Relaxed crystal structures

La4ON2 (R-3m), relaxed in r2SCAN+rVV10:
{"group": "R-3m", "cell": {"a": 3.672, "c": 38.075}, "sites": [["La", "6c", 0, 0, 0.1167], ["La", "6c", 0, 0, 0.2926], ["O", "3a", 0, 0, 0], ["N", "6c", 0, 0, 0.4119]]}

La4ON2 (R-3m), no spin, relaxed in r2SCAN+rVV10:
{"group": "R-3m", "cell": {"a": 3.658, "c": 38.098}, "sites": [["La", "6c", 0, 0, 0.1163], ["La", "6c", 0, 0, 0.2928], ["O", "3a", 0, 0, 0], ["N", "6c", 0, 0, 0.4131]]}

LaSnBi (P4/nmm), relaxed in r2SCAN+rVV10:
{"group": "P4/nmm", "origin": 2, "cell": {"a": 4.601, "c": 8.883}, "sites": [["Sn", "2a", 0.75, 0.25, 0], ["La", "2c", 0.25, 0.25, 0.3038], ["Bi", "2c", 0.25, 0.25, 0.677]]}

La5BiAs4 (R-3m), relaxed in r2SCAN+rVV10:
{"group": "R-3m", "cell": {"a": 4.417, "c": 54.516}, "sites": [["La", "3a", 0, 0, 0], ["La", "6c", 0, 0, 0.2042], ["La", "6c", 0, 0, 0.398], ["Bi", "3b", 0, 0, 0.5], ["As", "6c", 0, 0, 0.0973], ["As", "6c", 0, 0, 0.3009]]}
